Relaxed point defects in Ti4GeSi3 (P21/m)

Each is one defect in a periodic cell, named by the atoms that it adds and removes. Nearby atoms may have rearranged, and its site needn't be the most stable one. Unless it was free, the lattice is the bulk crystal's, which may come from another functional.

One interstitial P atom (Ge8PSi24Ti32), relaxed in r2SCAN with the lattice free:
65
Lattice="-4.9723 0 -13.1904 10.0012 7.3628 13.1707 10.0012 -7.3628 13.1707" pbc="T T T"
P -0.276 -0.921 -5.722
Ti 0.733 -3 -5.419
Ti 0.733 1.158 -5.419
Si 0.794 -0.921 -3.573
Si 0.785 2.827 -3.543
Ti 1.824 -2.77 -2.099
Ti 1.824 0.928 -2.099
Si 1.805 -0.921 -0.301
Si 1.81 2.762 -0.299
Si 3.223 -2.763 0.284
Si 3.223 0.921 0.284
Ti 5.667 -6.444 1.085
Ti 5.667 -2.776 1.072
Ti 5.667 0.934 1.072
Ti 5.667 4.602 1.085
Ti 3.195 -0.921 2.081
Ti 3.204 2.785 2.074
Ge 5.825 -0.921 2.891
Ge 5.805 6.442 2.948
Ge 5.825 -4.62 2.952
Ge 5.825 2.778 2.952
Si 4.28 -2.803 3.508
Si 4.28 0.961 3.508
Ti 6.931 -6.467 4.458
Ti 6.896 -2.743 4.455
Ti 6.896 0.901 4.455
Ti 6.931 4.625 4.458
Ti 4.407 -0.921 5.177
Ti 4.377 2.757 5.405
Si 6.82 -4.632 6.233
Si 6.82 2.79 6.233
Si 6.853 -0.921 6.29
Si 8.227 -6.448 6.834
Si 8.263 -2.779 6.84
Si 8.263 0.937 6.84
Si 8.227 4.605 6.834
Ti 10.695 -2.751 7.719
Ti 10.695 0.909 7.719
Ti 8.13 -0.921 8.649
Ti 8.137 -4.619 8.658
Ti 8.137 2.777 8.658
Ti 7.967 6.442 8.924
Si 10.647 -0.921 9.609
Si 10.786 2.694 9.627
Ge 9.234 -6.399 10.234
Ge 9.186 -2.768 10.198
Ge 9.186 0.926 10.198
Ge 9.234 4.557 10.234
Ti 11.826 -2.732 11.082
Ti 11.826 0.89 11.082
Ti 9.37 -4.593 12.084
Ti 9.36 -0.921 12.073
Ti 9.37 2.751 12.084
Ti 9.379 6.442 12.054
Si 11.8 -0.921 12.888
Si 11.811 2.759 12.872
Si 13.238 -2.756 13.443
Si 13.238 0.913 13.443
Ti 13.205 2.736 15.245
Ti 13.215 -0.921 15.252
Si 14.271 -2.754 16.754
Si 14.271 0.912 16.754
Ti 14.375 -0.921 18.596
Ti 14.378 2.764 18.576
Si 16.767 -0.921 19.455
